Relaxed point defects in Mo3OS5 (Cm)

Each is one defect in a periodic cell, named by the atoms that it adds and removes. Nearby atoms may have rearranged, and its site needn't be the most stable one. Unless it was free, the lattice is the bulk crystal's, which may come from another functional.

O in place of one Mo atom (Mo23O9S40, charge -5, atomic moments summing to 0.9 μB), loosely relaxed in r2SCAN+rVV10:
72
Lattice="-9.0086 0 -6.2473 1.7496 -9.309 -6.1752 -1.7496 -9.309 6.1752" pbc="T T T"
O -7.342 -9.304 -11.342
S -6.275 -13.99 -7.895
S -3.645 -9.31 -7.865
S -6.309 -4.654 -7.895
S -6.314 -10.843 -7.781
S -6.346 -7.753 -7.751
Mo -7.172 -12.469 -6.265
Mo -7.17 -3.123 -6.259
Mo -7.229 -15.442 -6.226
Mo -4.549 -13.91 -6.233
Mo -4.502 -10.785 -6.219
Mo -7.29 -9.305 -6.229
Mo -1.909 -9.291 -6.226
Mo -4.515 -7.804 -6.224
Mo -7.207 -6.148 -6.234
Mo -4.578 -4.684 -6.228
O -9.039 -9.323 -5.16
O -6.305 -13.95 -5.141
O -3.639 -9.29 -5.103
O -6.327 -4.646 -5.143
S -9.079 -15.511 -4.68
S -3.562 -15.397 -4.696
S -9.006 -12.439 -4.698
S -6.341 -10.868 -4.654
S -9.049 -6.201 -4.669
S -3.609 -3.153 -4.654
S -9.004 -3.046 -4.693
S -6.28 -1.508 -4.692
S -3.619 -12.359 -4.641
S -0.947 -10.826 -4.636
S -6.355 -7.744 -4.635
S -0.969 -7.746 -4.641
S -3.64 -6.223 -4.639
S -6.662 -17.089 -4.467
O -5.195 -17.246 -4.08
S -5.283 -9.42 -1.777
S -2.667 -13.996 -1.721
S 0.009 -9.3 -1.666
S -2.65 -4.607 -1.694
S -2.707 -17.068 -1.61
S -5.396 -15.526 -1.607
S 0.023 -15.527 -1.581
S -5.365 -12.471 -1.626
S 0.028 -12.438 -1.576
S -2.638 -10.903 -1.61
S -8.024 -10.814 -1.608
S -2.738 -7.76 -1.553
S -5.331 -6.134 -1.591
S -5.369 -3.061 -1.6
S 0.032 -3.084 -1.571
S -2.696 -1.514 -1.616
S -0.009 -6.197 -1.545
S -7.897 -7.759 -1.346
Mo -0.898 -17.111 -0.053
Mo -3.575 -15.48 -0.066
Mo -3.541 -12.506 -0.077
Mo -6.177 -10.864 -0.091
Mo -3.63 -9.412 -0.064
Mo -9.082 -9.312 -0.074
Mo -3.545 -3.094 -0.056
Mo -0.893 -1.477 -0.06
Mo -0.965 -13.989 -0.044
Mo -0.85 -10.846 -0.035
Mo -0.897 -7.805 -0.022
Mo -3.559 -6.077 -0.044
Mo -0.937 -4.609 -0.021
O -5.25 -9.521 0.969
O -2.703 -14 1.061
O -2.661 -4.57 1.068
S -2.661 -10.938 1.539
S -2.763 -7.761 1.515
S -1.741 -9.284 4.467

S in place of one Mo atom (Mo23O8S41, charge +2), loosely relaxed in r2SCAN+rVV10:
72
Lattice="-9.0086 0 -6.2473 1.7496 -9.309 -6.1752 -1.7496 -9.309 6.1752" pbc="T T T"
O -7.181 -9.31 -11.183
S -6.303 -13.928 -7.896
S -6.278 -4.722 -7.906
S -6.316 -10.848 -7.751
S -3.623 -9.31 -7.848
S -6.314 -7.781 -7.752
Mo -7.167 -15.444 -6.27
Mo -7.112 -3.21 -6.286
Mo -4.586 -13.955 -6.218
Mo -7.195 -12.451 -6.223
Mo -4.504 -10.808 -6.197
Mo -7.282 -9.311 -6.207
Mo -1.9 -9.311 -6.189
Mo -4.503 -7.815 -6.195
Mo -7.192 -6.176 -6.229
Mo -4.569 -4.681 -6.224
O -6.324 -13.965 -5.144
O -9.03 -9.302 -5.141
O -3.64 -9.312 -5.095
O -6.31 -4.675 -5.145
S -9.016 -15.503 -4.686
S -9.02 -12.396 -4.653
S -9.025 -6.2 -4.664
S -8.987 -3.069 -4.74
S -3.655 -15.521 -4.639
S -3.647 -12.416 -4.618
S -6.338 -10.867 -4.626
S -0.956 -10.86 -4.609
S -6.343 -7.754 -4.624
S -0.951 -7.754 -4.612
S -3.64 -6.214 -4.615
S -3.649 -3.107 -4.64
S -6.312 -17.027 -4.531
S -6.295 -1.61 -4.537
S -2.668 -13.966 -1.675
S -5.364 -9.314 -1.707
S -2.67 -4.64 -1.682
S -2.69 -17.064 -1.551
S -5.359 -15.538 -1.572
S -5.359 -12.423 -1.585
S -8.073 -10.919 -1.561
S -2.674 -10.857 -1.561
S 0.018 -9.305 -1.648
S -2.678 -7.749 -1.566
S -5.369 -6.198 -1.587
S -5.376 -3.095 -1.57
S 0.022 -3.071 -1.557
S -2.728 -1.553 -1.57
S -0.003 -15.514 -1.546
S 0.008 -12.405 -1.538
S -8.11 -7.77 -1.545
S 0.007 -6.2 -1.544
Mo -6.224 -10.804 -0.061
Mo -6.258 -7.812 -0.067
Mo -0.885 -17.084 -0.002
Mo -3.559 -15.464 -0.014
Mo -0.954 -13.956 0.006
Mo -3.555 -12.464 -0.025
Mo -0.87 -10.803 0.003
Mo -3.641 -9.301 -0.029
Mo -0.874 -7.803 -0.003
Mo -3.558 -6.144 -0.03
Mo -0.95 -4.64 -0.012
Mo -3.567 -3.153 -0.015
Mo -0.927 -1.461 -0.044
S -9.007 -9.302 0.72
O -5.374 -9.309 1.038
O -2.698 -13.959 1.077
O -2.69 -4.65 1.068
S -2.71 -10.855 1.562
S -2.708 -7.743 1.559
S -1.809 -9.319 4.541

S in place of one Mo atom (Mo23O8S41, charge -4), loosely relaxed in r2SCAN+rVV10:
72
Lattice="-9.0086 0 -6.2473 1.7496 -9.309 -6.1752 -1.7496 -9.309 6.1752" pbc="T T T"
S -5.522 -9.277 -10.987
S -6.307 -14.002 -7.879
S -3.674 -9.307 -7.887
S -6.304 -4.615 -7.875
S -6.338 -10.875 -7.799
S -6.336 -7.742 -7.796
Mo -7.281 -9.309 -6.258
Mo -7.136 -15.472 -6.211
Mo -4.57 -13.951 -6.233
Mo -7.178 -12.47 -6.24
Mo -4.543 -10.813 -6.243
Mo -1.975 -9.31 -6.226
Mo -4.542 -7.805 -6.239
Mo -7.178 -6.148 -6.239
Mo -4.572 -4.665 -6.223
Mo -7.141 -3.142 -6.212
O -9.02 -9.309 -5.175
O -6.289 -13.94 -5.111
O -3.71 -9.311 -5.119
O -6.295 -4.674 -5.108
O 1.199 -9.32 -4.982
S -8.998 -15.589 -4.67
S -3.564 -15.474 -4.65
S -9.012 -12.429 -4.674
S -6.355 -10.857 -4.654
S -6.357 -7.761 -4.652
S -9.016 -6.191 -4.678
S -9.003 -3.038 -4.674
S -3.673 -12.397 -4.645
S -1.091 -10.877 -4.614
S -1.09 -7.75 -4.609
S -3.673 -6.222 -4.637
S -3.573 -3.136 -4.642
S -6.058 -16.958 -4.511
S -6.088 -1.636 -4.517
S -2.633 -14.006 -1.688
S -5.315 -9.311 -1.732
S 0.017 -9.312 -1.684
S -2.63 -4.612 -1.699
S -2.75 -17.074 -1.6
S -5.398 -15.51 -1.593
S -5.337 -12.455 -1.62
S -2.652 -10.884 -1.59
S -2.65 -7.74 -1.594
S -5.334 -6.162 -1.632
S -5.399 -3.105 -1.604
S -2.751 -1.543 -1.606
S 0.044 -15.596 -1.501
S 0.02 -12.458 -1.546
S -8.034 -10.798 -1.479
S -8.03 -7.814 -1.479
S 0.023 -6.166 -1.549
S 0.046 -3.028 -1.509
Mo -3.522 -12.496 -0.057
Mo -6.129 -10.846 -0.083
Mo -3.591 -9.31 -0.064
Mo -6.121 -7.765 -0.089
Mo -3.521 -6.121 -0.068
Mo -3.605 -3.136 -0.054
Mo -1.02 -17.138 -0.001
Mo -3.603 -15.483 -0.044
Mo -0.925 -14.012 0.001
Mo -0.856 -10.828 -0.032
Mo -0.856 -7.793 -0.034
Mo -0.926 -4.61 -0.007
Mo -1.019 -1.491 -0.007
O -5.306 -9.307 1.022
O -2.687 -14 1.065
O -2.688 -4.62 1.055
S -2.674 -10.875 1.538
S -2.675 -7.741 1.533
S -1.788 -9.31 4.612

S in place of one Mo atom (Mo23O8S41, charge +1, atomic moments summing to 2.4 μB), loosely relaxed in r2SCAN+rVV10:
72
Lattice="-9.0086 0 -6.2473 1.7496 -9.309 -6.1752 -1.7496 -9.309 6.1752" pbc="T T T"
O -7.142 -9.309 -11.124
S -6.296 -13.929 -7.898
S -6.296 -4.688 -7.898
S -6.313 -10.844 -7.764
S -3.608 -9.308 -7.848
S -6.313 -7.773 -7.764
Mo -7.175 -15.422 -6.262
Mo -7.175 -3.196 -6.262
Mo -4.582 -13.95 -6.22
Mo -7.19 -12.445 -6.234
Mo -4.503 -10.804 -6.204
Mo -7.28 -9.309 -6.218
Mo -1.892 -9.308 -6.179
Mo -4.503 -7.813 -6.204
Mo -7.19 -6.172 -6.234
Mo -4.582 -4.668 -6.22
O -6.323 -13.951 -5.133
O -9.031 -9.308 -5.146
O -3.64 -9.309 -5.092
O -6.323 -4.667 -5.134
S -9.009 -15.496 -4.685
S -9.025 -12.395 -4.663
S -9.026 -6.221 -4.664
S -9.009 -3.121 -4.686
S -3.655 -15.518 -4.638
S -3.643 -12.407 -4.621
S -6.338 -10.863 -4.631
S -0.946 -10.864 -4.601
S -6.339 -7.754 -4.631
S -0.945 -7.753 -4.6
S -3.643 -6.21 -4.621
S -3.654 -3.1 -4.638
S -6.305 -17.022 -4.537
S -6.304 -1.597 -4.538
S -2.672 -13.972 -1.676
S -5.373 -9.309 -1.718
S 0.017 -9.308 -1.655
S -2.672 -4.645 -1.677
S -2.685 -17.072 -1.553
S -5.367 -15.527 -1.572
S -5.364 -12.434 -1.597
S -8.063 -10.896 -1.589
S -2.686 -10.859 -1.57
S -2.686 -7.757 -1.571
S -8.063 -7.721 -1.589
S -5.364 -6.183 -1.597
S -5.367 -3.091 -1.573
S -2.686 -1.545 -1.554
S 0.011 -15.513 -1.545
S 0.004 -12.41 -1.546
S 0.004 -6.207 -1.546
S 0.011 -3.104 -1.545
Mo -6.248 -10.826 -0.083
Mo -6.249 -7.792 -0.083
Mo -0.878 -17.102 -0.007
Mo -3.56 -15.468 -0.016
Mo -0.958 -13.957 0
Mo -3.561 -12.468 -0.03
Mo -0.877 -10.806 -0.01
Mo -3.654 -9.308 -0.033
Mo -0.878 -7.811 -0.011
Mo -3.562 -6.149 -0.031
Mo -0.958 -4.659 0
Mo -3.561 -3.149 -0.016
Mo -0.879 -1.515 -0.007
S -9.051 -9.309 0.737
O -5.405 -9.309 1.02
O -2.701 -13.961 1.082
O -2.701 -4.657 1.081
S -2.713 -10.859 1.558
S -2.713 -7.757 1.558
S -1.742 -9.308 4.57

S in place of one Mo atom (Mo23O8S41, charge -3, atomic moments summing to 0.8 μB), loosely relaxed in r2SCAN+rVV10:
72
Lattice="-9.0086 0 -6.2473 1.7496 -9.309 -6.1752 -1.7496 -9.309 6.1752" pbc="T T T"
S -5.518 -9.293 -10.986
S -6.305 -13.991 -7.88
S -3.672 -9.308 -7.885
S -6.302 -4.628 -7.878
S -6.335 -10.873 -7.794
S -6.333 -7.745 -7.793
Mo -7.281 -9.309 -6.254
Mo -7.135 -15.47 -6.214
Mo -4.57 -13.95 -6.231
Mo -7.183 -12.467 -6.238
Mo -4.538 -10.812 -6.237
Mo -1.971 -9.309 -6.227
Mo -4.538 -7.805 -6.235
Mo -7.184 -6.151 -6.238
Mo -4.57 -4.668 -6.226
Mo -7.132 -3.148 -6.215
O -9.02 -9.309 -5.172
O -6.297 -13.942 -5.115
O -3.703 -9.31 -5.117
O -6.299 -4.675 -5.113
O 1.234 -9.315 -4.991
S -9.001 -15.583 -4.672
S -3.568 -15.479 -4.653
S -9.017 -12.426 -4.672
S -6.355 -10.858 -4.651
S -6.356 -7.759 -4.65
S -9.019 -6.191 -4.674
S -9.004 -3.034 -4.677
S -3.671 -12.401 -4.64
S -1.082 -10.877 -4.616
S -1.081 -7.746 -4.612
S -3.671 -6.219 -4.636
S -3.572 -3.136 -4.647
S -6.067 -16.956 -4.504
S -6.081 -1.651 -4.506
S -2.633 -14.002 -1.69
S -5.321 -9.311 -1.737
S 0.019 -9.31 -1.683
S -2.631 -4.616 -1.697
S -2.756 -17.068 -1.604
S -5.394 -15.511 -1.593
S -5.332 -12.455 -1.619
S -2.652 -10.879 -1.592
S -2.651 -7.742 -1.595
S -5.332 -6.164 -1.625
S 0.021 -6.166 -1.551
S -5.396 -3.105 -1.598
S -2.758 -1.548 -1.609
S 0.047 -15.589 -1.506
S 0.019 -12.454 -1.548
S -8.034 -10.817 -1.468
S -8.032 -7.796 -1.475
S 0.049 -3.029 -1.509
Mo -3.519 -12.493 -0.058
Mo -6.14 -10.846 -0.089
Mo -3.595 -9.309 -0.064
Mo -6.138 -7.771 -0.094
Mo -3.518 -6.125 -0.064
Mo -1.016 -17.139 -0.01
Mo -3.599 -15.475 -0.043
Mo -0.93 -14.007 -0.002
Mo -0.856 -10.824 -0.031
Mo -0.855 -7.794 -0.033
Mo -0.93 -4.612 -0.007
Mo -3.6 -3.145 -0.049
Mo -1.018 -1.476 -0.015
O -5.318 -9.307 1.017
O -2.687 -13.994 1.067
O -2.687 -4.625 1.062
S -2.677 -10.871 1.538
S -2.677 -7.745 1.535
S -1.819 -9.308 4.6

Mo in place of one O atom (Mo25O7S40, charge +2), loosely relaxed in r2SCAN+rVV10:
72
Lattice="-9.0086 0 -6.2473 1.7496 -9.309 -6.1752 -1.7496 -9.309 6.1752" pbc="T T T"
S -6.272 -13.973 -7.904
S -3.583 -9.308 -7.876
S -6.272 -4.643 -7.904
S -6.281 -10.854 -7.812
S -6.282 -7.762 -7.812
Mo -7.175 -12.454 -6.278
Mo -7.243 -9.308 -6.266
Mo -7.175 -6.162 -6.278
Mo -7.169 -15.457 -6.238
Mo -4.571 -13.964 -6.217
Mo -4.475 -10.811 -6.24
Mo -1.883 -9.309 -6.195
Mo -4.476 -7.805 -6.24
Mo -4.571 -4.651 -6.217
Mo -7.168 -3.159 -6.237
O -6.318 -13.944 -5.154
O -9.004 -9.308 -5.224
O -6.317 -4.672 -5.154
O -3.632 -9.308 -5.126
S -9.003 -15.512 -4.682
S -9.006 -12.392 -4.704
S -6.318 -10.862 -4.676
S -6.318 -7.754 -4.675
S -9.006 -6.224 -4.703
S -9.002 -3.105 -4.682
S -6.335 -17.04 -4.615
S -3.623 -15.519 -4.628
S -3.623 -12.406 -4.639
S -3.623 -6.21 -4.64
S -3.622 -3.097 -4.627
S -6.335 -1.576 -4.615
S -0.946 -10.836 -4.52
S -0.948 -7.78 -4.521
Mo 0.92 -9.306 -4.193
S -2.669 -13.964 -1.697
S -5.38 -9.308 -1.688
S 0.057 -9.307 -1.718
S -2.669 -4.652 -1.695
S -2.708 -17.068 -1.59
S -5.345 -15.492 -1.589
S 0.064 -15.478 -1.6
S -5.379 -12.399 -1.583
S 0.018 -12.425 -1.585
S -2.693 -10.856 -1.592
S -8.089 -10.824 -1.557
S -8.088 -7.791 -1.557
S -2.693 -7.76 -1.591
S -5.379 -6.217 -1.582
S 0.018 -6.191 -1.584
S -5.344 -3.124 -1.588
S 0.064 -3.139 -1.599
S -2.706 -1.549 -1.589
Mo -0.897 -17.033 -0.062
Mo -0.86 -10.82 -0.06
Mo -0.86 -7.797 -0.059
Mo -0.895 -1.583 -0.061
Mo -3.532 -15.442 -0.035
Mo -0.944 -13.956 -0.035
Mo -3.552 -12.455 -0.042
Mo -6.248 -10.803 -0.029
Mo -9.068 -9.307 0.034
Mo -3.638 -9.308 -0.037
Mo -6.248 -7.813 -0.029
Mo -3.552 -6.161 -0.042
Mo -0.944 -4.659 -0.034
Mo -3.531 -3.173 -0.033
O -2.679 -13.949 1.061
O -5.369 -9.308 1.069
O -2.679 -4.668 1.063
S -2.672 -10.86 1.537
S -2.673 -7.756 1.538
S -1.741 -9.308 4.595

Mo in place of one O atom (Mo25O7S40, charge -2, atomic moments summing to 1.7 μB), loosely relaxed in r2SCAN+rVV10:
72
Lattice="-9.0086 0 -6.2473 1.7496 -9.309 -6.1752 -1.7496 -9.309 6.1752" pbc="T T T"
Mo -7.295 -9.306 -10.24
S -6.293 -13.951 -7.902
S -3.619 -9.31 -7.884
S -6.3 -4.665 -7.9
S -6.324 -10.838 -7.789
S -6.329 -7.782 -7.788
Mo -7.176 -15.458 -6.257
Mo -7.197 -12.456 -6.26
Mo -7.203 -6.166 -6.256
Mo -7.176 -3.161 -6.252
Mo -4.579 -13.951 -6.227
Mo -4.505 -10.807 -6.237
Mo -7.274 -9.312 -6.214
Mo -1.909 -9.307 -6.215
Mo -4.507 -7.809 -6.245
Mo -4.579 -4.665 -6.231
O -9.037 -9.313 -5.175
O -6.331 -13.948 -5.146
O -3.654 -9.305 -5.123
O -6.327 -4.672 -5.148
S -6.348 -17.055 -4.657
S -9.003 -15.547 -4.68
S -9.027 -12.41 -4.689
S -6.325 -7.747 -4.652
S -9.023 -6.204 -4.678
S -9.003 -3.079 -4.676
S -3.639 -3.105 -4.65
S -6.339 -1.56 -4.657
S -3.643 -15.512 -4.644
S -3.636 -12.396 -4.639
S -6.328 -10.874 -4.649
S -0.948 -10.841 -4.619
S -0.953 -7.769 -4.625
S -3.634 -6.22 -4.65
S -2.668 -13.967 -1.698
S -5.367 -9.306 -1.71
S 0.052 -9.303 -1.686
S -2.67 -4.647 -1.686
S -2.703 -17.082 -1.591
S -5.376 -15.517 -1.605
S 0.03 -15.507 -1.567
S -5.374 -12.42 -1.598
S 0.009 -12.421 -1.571
S -8.062 -10.88 -1.621
S -2.691 -10.857 -1.588
S -2.684 -7.753 -1.577
S -8.059 -7.738 -1.624
S -5.372 -6.192 -1.594
S 0.003 -6.193 -1.564
S -5.372 -3.097 -1.595
S 0.028 -3.11 -1.558
S -2.7 -1.539 -1.582
Mo -3.566 -15.467 -0.057
Mo -3.559 -12.463 -0.052
Mo -6.252 -10.82 -0.067
Mo -8.973 -9.307 -0.061
Mo -6.251 -7.793 -0.066
Mo -0.901 -17.08 -0.012
Mo -0.95 -13.964 -0.029
Mo -0.872 -10.819 -0.047
Mo -3.642 -9.309 -0.038
Mo -0.866 -7.791 -0.031
Mo -3.562 -6.154 -0.043
Mo -0.951 -4.651 -0.016
Mo -3.566 -3.147 -0.042
Mo -0.895 -1.532 -0.006
O -5.395 -9.307 1.036
O -2.699 -13.966 1.054
O -2.701 -4.651 1.065
S -2.695 -10.866 1.538
S -2.695 -7.75 1.544
S -1.734 -9.31 4.616

Mo in place of one O atom (Mo25O7S40, charge -4), relaxed in r2SCAN+rVV10:
72
Lattice="-9.0086 0 -6.2473 1.7496 -9.309 -6.1752 -1.7496 -9.309 6.1752" pbc="T T T"
Mo -7.16 -9.307 -9.483
S -6.27 -10.937 -8.087
S -6.271 -7.68 -8.082
S -6.308 -14.02 -7.871
S -3.537 -9.309 -7.909
S -6.308 -4.598 -7.871
Mo -7.267 -9.31 -6.535
Mo -7.239 -12.444 -6.304
Mo -4.503 -10.773 -6.291
Mo -4.503 -7.845 -6.291
Mo -7.238 -6.174 -6.304
Mo -7.176 -15.449 -6.158
Mo -4.583 -13.955 -6.215
Mo -4.583 -4.662 -6.214
Mo -7.176 -3.169 -6.157
Mo -1.907 -9.308 -6.136
O -8.939 -9.309 -5.33
O -6.318 -13.897 -5.125
O -3.689 -9.308 -5.109
O -6.318 -4.721 -5.125
S -6.393 -10.778 -4.824
S -6.393 -7.841 -4.823
S -8.994 -12.375 -4.687
S -8.993 -6.243 -4.686
S -9.007 -15.452 -4.57
S -3.616 -15.488 -4.604
S -3.702 -12.361 -4.647
S -3.702 -6.256 -4.647
S -9.007 -3.166 -4.569
S -3.616 -3.128 -4.604
S -6.284 -17.016 -4.541
S -1.018 -10.885 -4.526
S -1.017 -7.731 -4.526
S -6.284 -1.601 -4.542
S -0.075 -9.309 -2
S -2.673 -13.981 -1.651
S -5.386 -9.309 -1.66
S -2.673 -4.635 -1.651
S -5.344 -15.495 -1.588
S -0.021 -12.453 -1.611
S -5.378 -12.396 -1.562
S -2.698 -10.867 -1.573
S -2.697 -7.751 -1.573
S -5.378 -6.222 -1.562
S -0.022 -6.165 -1.61
S -5.344 -3.122 -1.589
S -2.633 -17.092 -1.464
S -8.089 -10.838 -1.485
S -8.088 -7.779 -1.486
S -2.632 -1.525 -1.463
S 0.021 -15.564 -1.445
S 0.021 -3.054 -1.444
Mo -0.839 -10.843 -0.062
Mo -0.839 -7.774 -0.061
Mo -3.569 -15.465 0.004
Mo -0.951 -13.952 0.012
Mo -3.556 -12.459 -0.02
Mo -6.233 -10.817 0.004
Mo -3.632 -9.309 -0.029
Mo -6.232 -7.8 0.004
Mo -3.555 -6.158 -0.02
Mo -0.951 -4.665 0.013
Mo -3.569 -3.152 0.004
Mo -8.971 -9.308 0.143
Mo -0.884 -17.077 0.184
Mo -0.883 -1.541 0.184
O -2.701 -13.95 1.109
O -5.357 -9.309 1.105
O -2.702 -4.667 1.108
S -2.662 -10.849 1.551
S -2.662 -7.768 1.551
S -1.725 -9.309 4.836

Mo in place of one O atom (Mo25O7S40, charge +1, atomic moments summing to 0.9 μB), loosely relaxed in r2SCAN+rVV10:
72
Lattice="-9.0086 0 -6.2473 1.7496 -9.309 -6.1752 -1.7496 -9.309 6.1752" pbc="T T T"
S -6.278 -13.97 -7.9
S -3.605 -9.308 -7.896
S -6.278 -4.646 -7.901
S -6.292 -10.857 -7.804
S -6.292 -7.76 -7.804
Mo -7.18 -12.457 -6.268
Mo -7.244 -9.308 -6.251
Mo -7.179 -6.159 -6.269
Mo -7.169 -15.459 -6.24
Mo -4.574 -13.96 -6.216
Mo -4.481 -10.811 -6.245
Mo -1.888 -9.308 -6.234
Mo -4.481 -7.805 -6.245
Mo -4.574 -4.655 -6.216
Mo -7.169 -3.157 -6.24
O -9.006 -9.308 -5.208
O -6.319 -13.946 -5.145
O -3.63 -9.308 -5.141
O -6.318 -4.67 -5.146
S -9.01 -15.534 -4.694
S -9.01 -12.4 -4.696
S -6.315 -10.865 -4.669
S -6.315 -7.751 -4.668
S -9.01 -6.216 -4.696
S -9.01 -3.082 -4.693
S -6.339 -17.042 -4.62
S -3.626 -15.515 -4.628
S -3.621 -12.399 -4.642
S -0.918 -10.796 -4.56
S -0.918 -7.82 -4.56
S -3.621 -6.217 -4.642
S -3.626 -3.101 -4.629
S -6.338 -1.574 -4.621
Mo 1.024 -9.308 -4.084
S -2.669 -13.967 -1.691
S -5.375 -9.308 -1.688
S 0.068 -9.308 -1.699
S -2.67 -4.649 -1.691
S -2.714 -17.063 -1.615
S -5.347 -15.495 -1.59
S 0.055 -15.486 -1.591
S -5.377 -12.404 -1.581
S 0.017 -12.427 -1.58
S -2.687 -10.858 -1.588
S -8.085 -10.831 -1.564
S -8.085 -7.785 -1.564
S -2.687 -7.757 -1.588
S -5.377 -6.212 -1.58
S 0.017 -6.189 -1.579
S -5.347 -3.121 -1.59
S 0.054 -3.131 -1.591
S -2.714 -1.553 -1.614
Mo -0.915 -17.067 -0.072
Mo -0.859 -10.821 -0.051
Mo -0.859 -7.795 -0.051
Mo -0.915 -1.549 -0.072
Mo -3.534 -15.454 -0.037
Mo -0.944 -13.961 -0.032
Mo -3.551 -12.459 -0.04
Mo -6.247 -10.804 -0.032
Mo -9.063 -9.308 0.018
Mo -3.636 -9.308 -0.036
Mo -6.247 -7.812 -0.031
Mo -3.551 -6.157 -0.039
Mo -0.945 -4.655 -0.031
Mo -3.534 -3.162 -0.037
O -2.681 -13.958 1.064
O -5.37 -9.308 1.069
O -2.681 -4.659 1.065
S -2.674 -10.862 1.541
S -2.675 -7.754 1.541
S -1.74 -9.308 4.581

Mo in place of one O atom (Mo25O7S40, charge -1, atomic moments summing to 2.7 μB), relaxed in r2SCAN+rVV10:
72
Lattice="-9.0086 0 -6.2473 1.7496 -9.309 -6.1752 -1.7496 -9.309 6.1752" pbc="T T T"
Mo -7.328 -9.274 -10.228
S -6.292 -13.959 -7.904
S -3.613 -9.31 -7.895
S -6.295 -4.656 -7.904
S -6.322 -10.843 -7.8
S -6.325 -7.777 -7.802
Mo -7.193 -12.454 -6.267
Mo -4.504 -10.806 -6.25
Mo -4.504 -7.811 -6.253
Mo -7.192 -6.163 -6.268
Mo -7.176 -15.451 -6.25
Mo -4.582 -13.949 -6.228
Mo -7.278 -9.309 -6.236
Mo -1.91 -9.31 -6.216
Mo -4.583 -4.668 -6.231
Mo -7.18 -3.167 -6.245
O -9.028 -9.309 -5.179
O -6.326 -13.939 -5.145
O -3.659 -9.308 -5.132
O -6.324 -4.679 -5.144
S -9.009 -15.535 -4.676
S -9.02 -12.402 -4.689
S -6.332 -10.866 -4.666
S -6.33 -7.752 -4.667
S -9.018 -6.216 -4.687
S -9.009 -3.089 -4.67
S -6.339 -17.048 -4.646
S -3.637 -15.505 -4.638
S -3.646 -12.389 -4.643
S -0.954 -10.846 -4.618
S -0.95 -7.771 -4.624
S -3.644 -6.227 -4.648
S -3.637 -3.112 -4.641
S -6.337 -1.567 -4.647
S -2.67 -13.97 -1.693
S -5.37 -9.308 -1.702
S 0.036 -9.307 -1.695
S -2.67 -4.646 -1.688
S -2.706 -17.081 -1.593
S -5.369 -15.51 -1.607
S 0.034 -15.497 -1.568
S -5.374 -12.419 -1.593
S 0.001 -12.426 -1.573
S -8.059 -10.878 -1.606
S -2.693 -10.859 -1.588
S -2.692 -7.756 -1.586
S -8.056 -7.74 -1.607
S -5.373 -6.198 -1.59
S 0 -6.189 -1.571
S -5.367 -3.107 -1.603
S 0.03 -3.114 -1.559
S -2.7 -1.539 -1.585
Mo -6.243 -10.816 -0.054
Mo -6.242 -7.8 -0.053
Mo -0.899 -17.073 -0.022
Mo -3.565 -15.468 -0.049
Mo -0.953 -13.961 -0.023
Mo -3.557 -12.464 -0.047
Mo -0.873 -10.817 -0.043
Mo -8.976 -9.305 -0.049
Mo -3.642 -9.308 -0.039
Mo -0.872 -7.799 -0.041
Mo -3.558 -6.152 -0.043
Mo -0.954 -4.655 -0.018
Mo -3.566 -3.15 -0.043
Mo -0.899 -1.538 -0.009
O -2.698 -13.967 1.062
O -5.381 -9.309 1.053
O -2.698 -4.651 1.067
S -2.693 -10.866 1.544
S -2.692 -7.753 1.546
S -1.73 -9.309 4.617

Mo in place of one O atom (Mo25O7S40, charge -3, atomic moments summing to 0.7 μB), loosely relaxed in r2SCAN+rVV10:
72
Lattice="-9.0086 0 -6.2473 1.7496 -9.309 -6.1752 -1.7496 -9.309 6.1752" pbc="T T T"
Mo -7.206 -9.311 -10.17
S -6.294 -13.958 -7.871
S -3.608 -9.309 -7.853
S -6.294 -4.659 -7.872
S -6.315 -10.846 -7.78
S -6.316 -7.772 -7.781
Mo -7.178 -15.458 -6.222
Mo -4.571 -13.957 -6.202
Mo -7.199 -12.455 -6.232
Mo -4.498 -10.822 -6.221
Mo -7.276 -9.309 -6.221
Mo -1.9 -9.309 -6.174
Mo -4.498 -7.795 -6.222
Mo -7.199 -6.163 -6.233
Mo -4.571 -4.66 -6.203
Mo -7.178 -3.159 -6.223
O -9.023 -9.309 -5.156
O -6.32 -13.948 -5.126
O -3.655 -9.309 -5.108
O -6.32 -4.67 -5.128
S -9.019 -12.404 -4.652
S -9.018 -6.213 -4.653
S -6.342 -17.057 -4.627
S -8.999 -15.528 -4.637
S -3.64 -15.514 -4.617
S -3.639 -12.398 -4.617
S -6.333 -10.862 -4.647
S -0.95 -10.852 -4.587
S -6.333 -7.755 -4.647
S -0.951 -7.765 -4.586
S -3.64 -6.219 -4.618
S -8.998 -3.089 -4.638
S -3.641 -3.103 -4.617
S -6.342 -1.56 -4.627
S -2.665 -13.969 -1.654
S -5.365 -9.308 -1.678
S 0.018 -9.309 -1.664
S -2.665 -4.648 -1.654
S -5.361 -15.508 -1.572
S -5.368 -12.418 -1.564
S -8.06 -10.878 -1.59
S -2.688 -10.859 -1.551
S -2.687 -7.758 -1.55
S -8.06 -7.738 -1.59
S -5.368 -6.199 -1.564
S -5.361 -3.11 -1.571
S -2.688 -17.084 -1.541
S 0.026 -15.509 -1.522
S 0.004 -12.424 -1.535
S 0.003 -6.194 -1.536
S 0.026 -3.108 -1.522
S -2.688 -1.533 -1.541
Mo -0.883 -17.08 0.039
Mo -3.562 -15.472 -0.014
Mo -0.944 -13.964 0.013
Mo -3.56 -12.457 -0.013
Mo -6.253 -10.823 -0.036
Mo -0.872 -10.823 -0.003
Mo -8.972 -9.308 -0.03
Mo -3.643 -9.309 -0.01
Mo -6.253 -7.794 -0.035
Mo -0.871 -7.794 -0.003
Mo -3.56 -6.16 -0.013
Mo -0.943 -4.653 0.013
Mo -3.562 -3.145 -0.013
Mo -0.882 -1.537 0.038
O -2.695 -13.965 1.088
O -5.393 -9.309 1.063
O -2.695 -4.653 1.088
S -2.698 -10.861 1.572
S -2.698 -7.756 1.572
S -1.732 -9.308 4.66
